Relaxed structures from a DFT study of interstitial He at the stacking fault (4,1) on (0001) in SiC (P63mc); 4H polytype

They can include metastable forms, forms that only their symmetry keeps from distorting, and reference structures, such as a clean host or a free molecule. Many lattices were held, and may come from another functional. Learned potentials proposed many of the starting structures, and made any amorphous part.

A periodic cell with the fault and a point defect at one site (108 C, 1 He and 108 Si atoms), relaxed in r2SCAN:
217
Lattice="9.2277 -5.3276 0 0 10.6552 0 0 0 22.6585" pbc="T T T"
Si 4.614 -2.664 0.002
Si 7.686 -2.666 0.005
Si 3.08 -0.001 0.005
Si 6.154 -0.001 0.002
Si 4.617 2.661 0.005
Si 7.69 2.664 0.002
Si 0.001 5.332 0.005
Si 3.075 5.332 0.005
Si 6.15 5.327 0.002
Si 9.224 5.326 0.005
Si 1.538 7.994 0.002
Si 1.538 2.664 0.061
C 4.614 -2.664 1.896
C 7.688 -2.663 1.9
C 3.076 -0.001 1.9
C 6.151 0 1.896
C 9.226 0.001 1.9
C 1.538 2.664 1.925
C 4.615 2.665 1.9
C 7.69 2.664 1.896
C 3.077 5.328 1.9
C 6.152 5.328 1.896
C 1.538 7.991 1.896
C 0 10.654 1.9
Si 6.151 -3.552 2.522
Si 9.222 -3.555 2.53
Si 4.614 -0.888 2.521
Si 7.689 -0.887 2.523
Si 3.081 1.773 2.53
Si 6.152 1.776 2.522
Si 1.538 4.446 2.53
Si 4.615 4.44 2.523
Si 7.689 4.439 2.522
Si 0 7.105 2.522
Si 3.076 7.104 2.521
Si 1.538 9.766 2.523
C 6.151 -3.552 4.409
C 9.226 -3.553 4.413
C 1.538 -0.888 4.409
C 4.614 -0.888 4.409
C 7.689 -0.888 4.41
C 3.077 1.775 4.413
C 6.152 1.776 4.409
C 1.538 4.442 4.413
C 4.614 4.44 4.409
C 7.689 4.44 4.409
C 0 7.105 4.409
C 3.076 7.105 4.409
Si 3.076 -1.775 5.04
Si 6.152 -1.776 5.04
Si 1.538 0.887 5.041
Si 4.615 0.887 5.041
Si 7.69 0.888 5.04
Si -0.001 3.552 5.041
Si 3.076 3.552 5.041
Si 6.151 3.552 5.04
Si 1.538 6.218 5.041
Si 4.613 6.216 5.04
Si 7.688 6.215 5.041
Si 0 8.88 5.04
C 7.689 -4.44 6.933
C 3.076 -1.775 6.932
C 6.152 -1.776 6.932
C 1.538 0.888 6.933
C 4.614 0.888 6.933
C 7.69 0.888 6.932
C 0 3.552 6.933
C 3.076 3.552 6.933
C 6.151 3.552 6.932
C 1.538 6.217 6.933
C 4.613 6.216 6.932
C 0 8.88 6.932
Si 6.151 -3.551 7.556
Si 1.538 -0.888 7.556
Si 4.614 -0.888 7.556
Si 7.689 -0.887 7.556
Si -0.001 1.776 7.557
Si 3.076 1.776 7.556
Si 6.152 1.776 7.556
Si 1.538 4.44 7.556
Si 4.614 4.44 7.556
Si 7.689 4.44 7.556
Si 0 7.104 7.556
Si 3.076 7.104 7.556
C 6.151 -3.551 9.443
C 1.538 -0.888 9.443
C 4.613 -0.888 9.443
C 7.689 -0.888 9.443
C 0 1.776 9.444
C 3.076 1.776 9.443
C 6.151 1.776 9.443
C 1.538 4.44 9.443
C 4.614 4.44 9.443
C 7.689 4.44 9.443
C 0 7.104 9.443
C 3.076 7.104 9.443
Si 4.613 -2.663 10.069
Si 7.689 -2.663 10.069
Si 0 0 10.069
Si 3.075 0 10.069
Si 6.151 0.001 10.069
Si 1.538 2.664 10.069
Si 4.613 2.664 10.069
Si 7.689 2.664 10.069
Si 0 5.328 10.069
Si 3.076 5.328 10.069
Si 6.152 5.328 10.069
Si 1.538 7.992 10.069
C 4.613 -2.664 11.956
C 7.689 -2.664 11.957
C 0 0 11.957
C 3.075 0 11.957
C 6.151 0 11.956
C 1.538 2.664 11.957
C 4.613 2.664 11.957
C 7.689 2.664 11.956
C 0 5.327 11.956
C 3.075 5.328 11.957
C 6.151 5.328 11.956
C 1.537 7.991 11.956
Si 7.689 -4.439 12.582
Si 3.076 -1.776 12.581
Si 6.151 -1.776 12.581
Si 1.537 0.888 12.582
Si 4.613 0.888 12.582
Si 7.689 0.888 12.58
Si 0 3.552 12.582
Si 3.075 3.552 12.582
Si 6.151 3.552 12.581
Si 1.537 6.216 12.581
Si 4.613 6.216 12.581
Si -0.001 8.879 12.581
C 7.689 -4.44 14.469
C 3.076 -1.776 14.467
C 6.151 -1.776 14.467
C 1.538 0.888 14.47
C 4.614 0.888 14.469
C 7.689 0.888 14.467
C -0.001 3.552 14.47
C 3.076 3.552 14.47
C 6.152 3.551 14.467
C 1.537 6.216 14.469
C 4.613 6.216 14.467
C -0.001 8.879 14.467
Si 6.151 -3.551 15.097
Si 4.614 -0.889 15.097
Si 7.688 -0.887 15.098
Si -0.001 1.776 15.101
Si 3.076 1.776 15.1
Si 6.152 1.776 15.097
Si 9.227 1.776 15.097
Si 1.538 4.44 15.101
Si 4.615 4.441 15.098
Si 7.689 4.439 15.097
Si 3.076 7.104 15.097
Si 1.537 9.766 15.098
C 6.15 -3.551 16.989
C 9.226 -3.553 16.994
C 4.614 -0.89 16.989
C 7.687 -0.886 16.988
C 3.077 1.775 16.994
C 6.153 1.776 16.989
C 9.226 1.778 16.989
C 1.538 4.442 16.994
C 4.616 4.442 16.988
C 7.689 4.438 16.989
C 3.077 7.105 16.989
C 1.538 9.764 16.988
Si 3.076 -1.775 17.621
Si 6.152 -1.776 17.621
Si 9.222 -1.773 17.621
Si 1.538 0.882 17.621
Si 4.619 0.885 17.614
Si 7.69 0.888 17.621
Si 3.081 3.555 17.62
Si 6.151 3.551 17.621
Si 1.538 6.222 17.614
Si 4.613 6.216 17.62
Si 7.684 6.213 17.614
Si -0.001 8.88 17.62
C 3.079 -1.773 19.515
C 6.152 -1.78 19.515
C 9.216 -1.77 19.506
C 1.538 0.875 19.506
C 4.637 0.874 19.506
C 7.693 0.889 19.515
C 6.15 3.548 19.515
C 3.087 3.558 19.506
C 9.224 3.554 19.514
C 1.538 6.243 19.506
C 4.61 6.217 19.515
C 7.666 6.202 19.506
Si 9.181 -3.578 20.122
Si 4.619 -0.895 20.142
Si 7.689 -0.887 20.14
Si 3.122 1.749 20.122
Si 6.161 1.775 20.142
Si 9.224 1.784 20.142
Si 4.614 4.44 20.14
Si 7.684 4.432 20.142
Si 1.537 4.493 20.122
Si 3.08 7.112 20.142
Si 6.142 7.103 20.142
Si 1.537 9.767 20.14
He 1.537 2.665 20.778
C 9.215 -3.559 22.04
C 1.538 -0.886 22.03
C 4.617 -0.89 22.029
C 7.691 -0.888 22.03
C 3.089 1.769 22.039
C 6.155 1.775 22.029
C 4.613 4.439 22.03
C 7.687 4.438 22.029
C 1.538 4.455 22.039
C -0.001 7.107 22.029
C 3.076 7.107 22.029
C 6.148 7.103 22.029

A periodic cell with the fault and a point defect at one site (108 C, 1 He and 108 Si atoms), relaxed in r2SCAN:
217
Lattice="9.2277 -5.3276 0 0 10.6552 0 0 0 22.6585" pbc="T T T"
Si 4.614 -2.664 0.003
Si 7.69 -2.664 0.003
Si 0 0 0.003
Si 3.076 0 0.003
Si 6.153 0 0.004
Si 1.538 2.664 0.004
Si 4.615 2.664 0.003
Si 7.691 2.664 0.003
Si 0 5.328 0.003
Si 3.077 5.328 0.003
Si 6.153 5.328 0.003
Si 1.539 7.991 0.003
C 4.615 -2.664 1.896
C 7.69 -2.664 1.896
C 0.001 0 1.896
C 3.077 0 1.896
C 6.153 0 1.896
C 1.539 2.664 1.896
C 4.615 2.664 1.896
C 7.691 2.664 1.896
C 0.001 5.328 1.896
C 3.077 5.328 1.896
C 6.153 5.328 1.896
C 1.539 7.991 1.896
Si 6.153 -3.552 2.519
Si 1.539 -0.888 2.519
Si 4.615 -0.888 2.519
Si 7.691 -0.888 2.519
Si 0.001 1.776 2.519
Si 3.077 1.776 2.519
Si 6.153 1.776 2.519
Si 1.539 4.44 2.519
Si 4.615 4.44 2.519
Si 7.69 4.44 2.519
Si 0.001 7.103 2.519
Si 3.077 7.103 2.519
C 6.153 -3.552 4.405
C 1.538 -0.888 4.405
C 4.615 -0.888 4.405
C 7.691 -0.888 4.405
C 0.001 1.776 4.406
C 3.077 1.776 4.406
C 6.153 1.776 4.405
C 1.539 4.44 4.405
C 4.614 4.44 4.405
C 7.69 4.439 4.405
C 0.001 7.103 4.405
C 3.077 7.104 4.405
Si 7.69 -4.44 5.036
Si 3.077 -1.775 5.036
Si 6.153 -1.776 5.036
Si 1.539 0.888 5.036
Si 4.615 0.888 5.036
Si 7.691 0.888 5.036
Si 0.001 3.551 5.036
Si 3.077 3.552 5.036
Si 6.152 3.551 5.036
Si 1.539 6.216 5.036
Si 4.615 6.216 5.036
Si 0 8.879 5.036
C 7.69 -4.441 6.928
C 3.077 -1.774 6.928
C 6.154 -1.776 6.928
C 1.539 0.888 6.928
C 4.615 0.888 6.928
C 7.691 0.887 6.928
C 0.002 3.551 6.928
C 3.077 3.552 6.928
C 6.151 3.551 6.928
C 1.539 6.216 6.928
C 4.615 6.217 6.928
C 0 8.879 6.928
Si 6.153 -3.552 7.553
Si 1.538 -0.888 7.551
Si 4.616 -0.888 7.551
Si 7.693 -0.889 7.551
Si 0.001 1.775 7.552
Si 3.077 1.776 7.554
Si 6.153 1.775 7.551
Si 1.539 4.44 7.552
Si 4.614 4.441 7.551
Si 7.689 4.438 7.551
Si 0.001 7.103 7.553
Si 3.077 7.106 7.551
C 6.153 -3.552 9.441
C 4.618 -0.888 9.438
C 7.695 -0.891 9.438
C -0.001 1.773 9.438
C 3.077 1.776 9.441
C 6.154 1.773 9.438
C 1.54 4.442 9.438
C 4.613 4.442 9.438
C 7.686 4.437 9.438
C 0.001 7.103 9.441
C 3.077 7.109 9.438
C 1.536 9.767 9.438
Si 4.616 -2.662 10.067
Si 7.691 -2.666 10.067
Si 3.077 -0.003 10.065
Si 6.159 -0.004 10.058
Si 1.536 2.665 10.065
Si 4.617 2.665 10.065
Si 7.69 2.662 10.067
Si 0.003 5.328 10.067
Si 3.077 5.335 10.058
Si 6.15 5.328 10.067
Si 9.223 5.324 10.058
Si 1.537 7.993 10.067
C 3.077 -0.013 11.946
C 6.177 -0.014 11.947
C 1.527 2.67 11.946
C 4.626 2.67 11.946
C 9.205 5.314 11.947
C 3.077 5.355 11.947
C 4.618 -2.661 11.956
C 7.691 -2.668 11.956
C 7.69 2.66 11.956
C 0.005 5.329 11.956
C 6.149 5.329 11.956
C 1.536 7.994 11.956
Si 3.077 -1.777 12.581
Si 6.158 -1.784 12.584
Si 1.492 0.861 12.563
Si 4.662 0.861 12.563
Si 7.7 0.887 12.584
Si 9.223 3.544 12.584
Si 0 3.552 12.581
Si 3.077 3.606 12.563
Si 6.154 3.552 12.581
Si 1.535 6.224 12.584
Si 4.619 6.224 12.584
Si 7.681 6.214 12.584
He 3.076 1.776 13.216
C 3.077 -1.774 14.472
C 6.155 -1.778 14.471
C 1.526 0.88 14.482
C 4.627 0.88 14.482
C 7.694 0.886 14.471
C 9.226 3.549 14.471
C 0.002 3.551 14.472
C 3.077 3.566 14.482
C 6.151 3.551 14.472
C 1.538 6.219 14.471
C 4.615 6.219 14.471
C 7.687 6.214 14.471
Si 6.153 -3.552 15.103
Si 9.225 -3.555 15.106
Si 4.619 -0.889 15.106
Si 7.693 -0.89 15.103
Si 6.156 1.773 15.106
Si 1.54 4.444 15.106
Si 4.613 4.444 15.106
Si 7.688 4.438 15.103
Si 0.001 7.103 15.103
Si 3.077 7.106 15.103
Si 1.534 9.766 15.106
Si 3.077 1.776 15.161
C 6.153 -3.552 16.996
C 4.614 -0.89 17
C 7.69 -0.888 16.996
C -0.001 1.777 17
C 3.076 1.776 17.025
C 6.154 1.776 17
C 1.537 4.44 17
C 4.616 4.44 17
C 7.691 4.44 16.997
C 0.001 7.103 16.996
C 3.077 7.103 16.997
C 1.539 9.766 17
Si 7.69 -4.44 17.627
Si 3.077 -1.777 17.628
Si 6.153 -1.777 17.627
Si 1.533 0.884 17.635
Si 4.62 0.884 17.635
Si 7.691 0.888 17.627
Si 0 3.552 17.628
Si 3.077 3.558 17.635
Si 6.153 3.552 17.628
Si 1.538 6.216 17.627
Si 4.615 6.216 17.627
Si 0 8.878 17.627
C 7.69 -4.44 19.52
C 3.077 -1.776 19.521
C 6.153 -1.776 19.52
C 1.537 0.887 19.525
C 4.616 0.887 19.525
C 7.691 0.888 19.52
C 0 3.552 19.521
C 3.076 3.553 19.525
C 6.152 3.552 19.521
C 1.539 6.216 19.52
C 4.614 6.216 19.52
C 0 8.879 19.52
Si 6.152 -3.552 20.144
Si 4.615 -0.889 20.146
Si 7.69 -0.888 20.145
Si -0.001 1.776 20.146
Si 3.076 1.776 20.146
Si 6.154 1.776 20.146
Si 1.538 4.441 20.146
Si 4.615 4.441 20.146
Si 7.69 4.439 20.145
Si 0.001 7.103 20.144
Si 3.076 7.103 20.145
Si 1.538 9.766 20.146
C 6.152 -3.552 22.031
C 1.538 -0.889 22.032
C 4.615 -0.889 22.032
C 7.69 -0.888 22.031
C 0 1.776 22.032
C 3.076 1.776 22.032
C 6.153 1.776 22.032
C 1.538 4.44 22.032
C 4.615 4.44 22.032
C 7.69 4.44 22.031
C 0.001 7.103 22.031
C 3.076 7.103 22.031

A periodic cell with the fault and a point defect at one site (108 C, 1 He and 108 Si atoms), relaxed in r2SCAN:
217
Lattice="9.2277 -5.3276 0 0 10.6552 0 0 0 22.6585" pbc="T T T"
Si 4.615 -2.663 0.002
Si 7.691 -2.663 0.002
Si 0.001 0.001 0.002
Si 3.077 0.001 0.001
Si 6.153 0.001 0.002
Si 1.539 2.665 0.002
Si 4.615 2.664 0.002
Si 7.691 2.665 0.002
Si 0.001 5.329 0.002
Si 3.077 5.328 0.002
Si 6.153 5.329 0.001
Si 1.539 7.992 0.002
C 4.614 -2.664 1.893
C 7.69 -2.663 1.894
C 0 0 1.894
C 3.076 0 1.894
C 6.152 0 1.894
C 1.538 2.664 1.894
C 4.614 2.664 1.894
C 7.69 2.664 1.894
C 0 5.328 1.894
C 3.076 5.328 1.894
C 6.153 5.328 1.894
C 1.538 7.991 1.894
Si 6.152 -3.552 2.517
Si 1.538 -0.889 2.516
Si 4.614 -0.889 2.517
Si 7.69 -0.888 2.517
Si 0 1.776 2.516
Si 3.076 1.776 2.517
Si 6.153 1.776 2.516
Si 1.538 4.44 2.517
Si 4.615 4.44 2.516
Si 7.69 4.44 2.517
Si 0 7.103 2.517
Si 3.076 7.103 2.517
C 9.226 -3.552 4.402
C 4.614 -0.89 4.402
C 7.689 -0.889 4.403
C 3.076 1.775 4.403
C 6.153 1.776 4.402
C 1.536 4.44 4.402
C 4.615 4.44 4.402
C 7.689 4.439 4.403
C 0 7.102 4.403
C 3.076 7.103 4.404
C 6.151 7.103 4.403
C 1.537 9.765 4.402
Si 3.076 -1.777 5.034
Si 6.152 -1.777 5.034
Si 1.535 0.886 5.03
Si 4.616 0.886 5.03
Si 7.69 0.887 5.034
Si -0.001 3.551 5.034
Si 3.076 3.554 5.03
Si 6.152 3.551 5.034
Si 9.227 3.55 5.034
Si 1.538 6.216 5.034
Si 4.614 6.216 5.034
Si 7.688 6.214 5.034
C 6.153 -1.778 6.926
C 1.533 0.884 6.919
C 4.618 0.884 6.919
C 7.691 0.886 6.926
C 9.225 3.549 6.926
C -0.001 3.55 6.927
C 3.075 3.556 6.919
C 6.151 3.551 6.927
C 1.538 6.217 6.926
C 4.613 6.217 6.927
C 7.687 6.213 6.926
C 3.075 8.879 6.927
Si 9.225 -3.554 7.548
Si 4.616 -0.89 7.548
Si 3.075 1.775 7.527
Si 6.154 1.773 7.548
Si 1.537 4.442 7.548
Si 4.613 4.441 7.548
Si 1.535 9.765 7.548
Si 7.69 -0.889 7.552
Si 7.689 4.438 7.552
Si -0.001 7.102 7.552
Si 3.075 7.103 7.553
Si 6.151 7.102 7.552
C 6.151 -3.553 9.441
C 9.217 -3.554 9.436
C 4.619 -0.897 9.436
C 7.689 -0.888 9.441
C 3.076 1.775 9.391
C 6.161 1.774 9.436
C 1.533 4.448 9.436
C 4.618 4.448 9.436
C 7.69 4.439 9.441
C 0 7.103 9.441
C 3.075 7.102 9.442
C 1.531 9.758 9.436
Si 1.515 2.676 10.05
Si 4.636 2.676 10.05
Si 7.685 -2.663 10.07
Si 3.075 -0.027 10.05
Si 6.152 -0.001 10.069
Si 9.224 0.003 10.07
Si 7.694 2.664 10.069
Si 3.075 5.327 10.068
Si 6.155 5.33 10.07
Si 1.536 7.986 10.07
Si 4.615 7.986 10.07
Si -0.001 10.654 10.069
He 3.075 1.776 11.327
C 7.682 -2.663 11.959
C 3.076 -0.047 11.976
C 6.16 -0.005 11.959
C 9.223 0.005 11.959
C 1.498 2.687 11.975
C 4.654 2.687 11.975
C 7.697 2.665 11.959
C 3.076 5.337 11.959
C 6.156 5.333 11.959
C 9.219 5.323 11.96
C 1.535 7.984 11.959
C 4.616 7.984 11.959
Si 7.688 -4.436 12.586
Si 6.149 -1.78 12.586
Si 9.207 -1.765 12.594
Si 1.516 0.875 12.604
Si 4.636 0.875 12.604
Si 7.692 0.892 12.586
Si 3.076 3.577 12.603
Si 6.172 3.563 12.593
Si 1.534 6.215 12.586
Si 4.618 6.215 12.586
Si 0.002 8.876 12.586
Si 3.076 8.856 12.594
C 7.691 -4.438 14.475
C 6.151 -1.776 14.475
C 9.222 -1.772 14.481
C 1.535 0.886 14.485
C 4.618 0.886 14.485
C 7.69 0.89 14.475
C 3.076 3.557 14.484
C 6.159 3.556 14.481
C 1.537 6.215 14.475
C 4.615 6.215 14.475
C 0.002 8.88 14.475
C 3.076 8.872 14.481
Si 6.152 -3.551 15.106
Si 9.225 -3.548 15.11
Si 4.614 -0.892 15.109
Si 7.687 -0.885 15.109
Si 3.077 1.777 15.106
Si 6.155 1.779 15.109
Si 1.535 4.442 15.109
Si 4.618 4.441 15.109
Si 7.694 4.442 15.109
Si 0 7.104 15.106
Si 3.076 7.1 15.109
Si 1.539 9.763 15.11
C 6.153 -3.55 16.999
C 1.54 -0.888 17.001
C 4.615 -0.888 17.001
C 7.689 -0.885 17
C 0 1.778 17.001
C 3.077 1.777 16.998
C 6.154 1.778 17.001
C 1.538 4.441 17
C 4.616 4.441 17
C 7.693 4.442 17
C 0.001 7.105 16.998
C 3.077 7.102 17.001
Si 7.691 -4.438 17.629
Si 3.077 -1.776 17.629
Si 6.152 -1.775 17.629
Si 1.539 0.889 17.628
Si 4.615 0.889 17.627
Si 7.691 0.89 17.629
Si 0 3.554 17.629
Si 3.077 3.553 17.628
Si 6.154 3.554 17.629
Si 1.538 6.216 17.629
Si 4.615 6.216 17.629
Si 0.002 8.88 17.629
C 7.691 -4.438 19.52
C 3.077 -1.775 19.52
C 6.153 -1.775 19.521
C 1.539 0.889 19.52
C 4.615 0.889 19.52
C 7.691 0.889 19.521
C 0.001 3.553 19.52
C 3.077 3.553 19.52
C 6.154 3.553 19.52
C 1.539 6.217 19.521
C 4.615 6.217 19.521
C 0.001 8.88 19.52
Si 6.153 -3.551 20.144
Si 1.539 -0.887 20.144
Si 4.615 -0.887 20.144
Si 7.691 -0.887 20.144
Si 0.001 1.777 20.144
Si 3.077 1.777 20.144
Si 6.153 1.777 20.144
Si 1.539 4.441 20.144
Si 4.615 4.441 20.144
Si 7.691 4.441 20.144
Si 0.001 7.105 20.144
Si 3.077 7.104 20.144
C 6.153 -3.551 22.03
C 1.539 -0.887 22.03
C 4.615 -0.887 22.03
C 7.69 -0.887 22.03
C 0.001 1.777 22.03
C 3.077 1.777 22.03
C 6.153 1.777 22.03
C 1.539 4.441 22.03
C 4.615 4.44 22.03
C 7.691 4.441 22.03
C 0.001 7.104 22.03
C 3.077 7.104 22.03

A periodic cell with the fault and a point defect at one site (108 C, 1 He and 108 Si atoms), relaxed in r2SCAN:
217
Lattice="9.2277 -5.3276 0 0 10.6552 0 0 0 22.6585" pbc="T T T"
Si 7.689 -2.663 0.001
Si 6.158 -0.001 0.003
Si 9.225 0.007 0.003
Si 4.615 2.664 0.001
Si 7.685 2.659 0.003
Si 3.078 5.334 0.003
Si 6.145 5.326 0.003
Si 1.538 7.99 0.001
Si 4.618 7.986 0.003
He 1.538 0.889 0.841
C 4.616 -2.666 1.897
C 7.684 -2.66 1.896
C 3.1 -0.014 1.904
C 6.154 -0.001 1.897
C 9.226 0.004 1.897
C 1.537 2.693 1.903
C 4.619 2.667 1.896
C 7.687 2.662 1.897
C 3.076 5.331 1.897
C 6.148 5.327 1.897
C 9.202 5.314 1.903
C 1.537 7.986 1.896
Si 9.216 -3.545 2.526
Si 4.623 -0.893 2.53
Si 7.69 -0.886 2.521
Si 3.086 1.783 2.527
Si 6.152 1.774 2.521
Si 9.225 1.777 2.521
Si 4.612 4.442 2.521
Si 7.679 4.434 2.529
Si 1.537 4.452 2.529
Si 3.077 7.104 2.521
Si 6.151 7.102 2.521
Si 1.537 9.755 2.527
C 6.152 -3.552 4.409
C 9.226 -3.55 4.411
C 1.537 -0.889 4.411
C 4.618 -0.89 4.415
C 7.69 -0.887 4.409
C 3.076 1.777 4.411
C 6.151 1.776 4.409
C 9.227 1.777 4.409
C 1.537 4.446 4.414
C 4.612 4.44 4.409
C 7.685 4.438 4.414
C 3.076 7.105 4.409
Si 3.077 -1.776 5.042
Si 6.154 -1.777 5.043
Si 1.537 0.888 5.039
Si 4.615 0.887 5.041
Si 7.689 0.889 5.04
Si 0 3.554 5.041
Si 3.075 3.554 5.041
Si 6.149 3.551 5.043
Si 9.225 3.552 5.041
Si 1.537 6.219 5.043
Si 4.613 6.216 5.04
Si 7.688 6.215 5.042
C 7.689 -4.439 6.934
C 3.076 -1.775 6.934
C 6.153 -1.776 6.935
C 1.538 0.889 6.932
C 4.614 0.888 6.934
C 7.689 0.889 6.933
C 0 3.553 6.934
C 3.075 3.553 6.934
C 6.15 3.552 6.935
C 1.538 6.218 6.935
C 4.614 6.216 6.933
C -0.001 8.88 6.934
Si 6.152 -3.551 7.558
Si 1.538 -0.887 7.557
Si 4.614 -0.888 7.558
Si 7.69 -0.887 7.558
Si 0 1.777 7.557
Si 3.076 1.777 7.557
Si 6.151 1.776 7.558
Si 1.538 4.441 7.558
Si 4.613 4.441 7.558
Si 7.689 4.44 7.558
Si -0.001 7.105 7.558
Si 3.076 7.105 7.558
C 6.152 -3.552 9.445
C 1.538 -0.887 9.445
C 4.614 -0.888 9.445
C 7.69 -0.887 9.446
C 0 1.776 9.444
C 3.076 1.776 9.445
C 6.152 1.776 9.445
C 1.538 4.44 9.445
C 4.614 4.44 9.445
C 7.69 4.44 9.445
C 0 7.104 9.445
C 3.076 7.104 9.445
Si 4.614 -2.663 10.071
Si 7.69 -2.664 10.071
Si 0 0 10.071
Si 3.076 0 10.071
Si 6.152 0 10.071
Si 1.538 2.664 10.071
Si 4.614 2.664 10.071
Si 7.69 2.664 10.071
Si 0 5.328 10.071
Si 3.076 5.328 10.071
Si 6.152 5.328 10.071
Si 1.538 7.992 10.071
C 4.614 -2.664 11.959
C 7.69 -2.664 11.959
C 0 0 11.959
C 3.076 0 11.959
C 6.152 0 11.959
C 1.538 2.664 11.959
C 4.614 2.664 11.959
C 7.69 2.664 11.959
C 0.001 5.328 11.959
C 3.076 5.328 11.959
C 6.152 5.328 11.959
C 1.538 7.992 11.959
Si 7.69 -4.44 12.584
Si 3.076 -1.776 12.584
Si 6.152 -1.776 12.584
Si 1.538 0.888 12.584
Si 4.614 0.888 12.584
Si 7.69 0.888 12.584
Si 0.001 3.552 12.584
Si 3.076 3.552 12.584
Si 6.152 3.552 12.584
Si 1.538 6.216 12.584
Si 4.614 6.216 12.584
Si 0 8.88 12.584
C 7.69 -4.44 14.471
C 3.076 -1.776 14.471
C 6.153 -1.776 14.471
C 1.539 0.888 14.471
C 4.614 0.888 14.471
C 7.69 0.888 14.471
C 0.001 3.552 14.471
C 3.076 3.551 14.471
C 6.152 3.551 14.471
C 1.539 6.216 14.471
C 4.614 6.216 14.471
C 0.001 8.88 14.471
Si 6.152 -3.552 15.101
Si 1.539 -0.888 15.102
Si 4.615 -0.888 15.101
Si 7.691 -0.888 15.101
Si 0.001 1.776 15.102
Si 3.076 1.776 15.102
Si 6.152 1.775 15.101
Si 1.539 4.44 15.101
Si 4.614 4.44 15.101
Si 7.69 4.439 15.101
Si 0 7.104 15.101
Si 3.077 7.104 15.101
C 6.152 -3.553 16.993
C 1.539 -0.888 16.995
C 4.615 -0.889 16.994
C 7.691 -0.888 16.993
C 0.001 1.775 16.994
C 3.076 1.776 16.994
C 6.152 1.775 16.993
C 1.539 4.44 16.994
C 4.614 4.44 16.993
C 7.69 4.439 16.994
C 0 7.103 16.993
C 3.077 7.103 16.993
Si 7.69 -4.44 17.623
Si 3.077 -1.776 17.623
Si 6.154 -1.777 17.622
Si 1.539 0.888 17.626
Si 4.615 0.887 17.623
Si 7.69 0.888 17.623
Si 0.001 3.552 17.623
Si 3.076 3.552 17.623
Si 6.151 3.551 17.622
Si 1.539 6.217 17.622
Si 4.615 6.215 17.623
Si 0 8.879 17.623
C 3.078 -1.776 19.515
C 6.156 -1.778 19.513
C 1.538 0.888 19.518
C 4.615 0.886 19.515
C 7.69 0.888 19.516
C 6.148 3.549 19.513
C 0.001 3.553 19.515
C 3.075 3.553 19.515
C 9.226 3.552 19.515
C 1.538 6.22 19.513
C 4.614 6.216 19.516
C 7.689 6.214 19.515
Si 9.226 -3.551 20.142
Si 4.62 -0.891 20.134
Si 7.692 -0.888 20.141
Si 3.078 1.777 20.142
Si 6.151 1.774 20.141
Si 9.227 1.777 20.141
Si 1.538 4.446 20.134
Si 4.612 4.44 20.141
Si 7.685 4.436 20.134
Si 3.077 7.105 20.141
Si 6.153 7.102 20.141
Si 1.538 9.765 20.142
C 9.222 -3.548 22.027
C 4.633 -0.899 22.019
C 7.692 -0.887 22.029
C 3.081 1.779 22.027
C 6.151 1.773 22.029
C 9.225 1.778 22.029
C 4.61 4.441 22.029
C 7.67 4.429 22.019
C 1.538 4.463 22.019
C 3.078 7.106 22.029
C 6.152 7.1 22.029
C 1.538 9.761 22.026
Si 3.114 -0.022 22.645
Si 1.537 2.709 22.644
Si 9.189 5.305 22.644
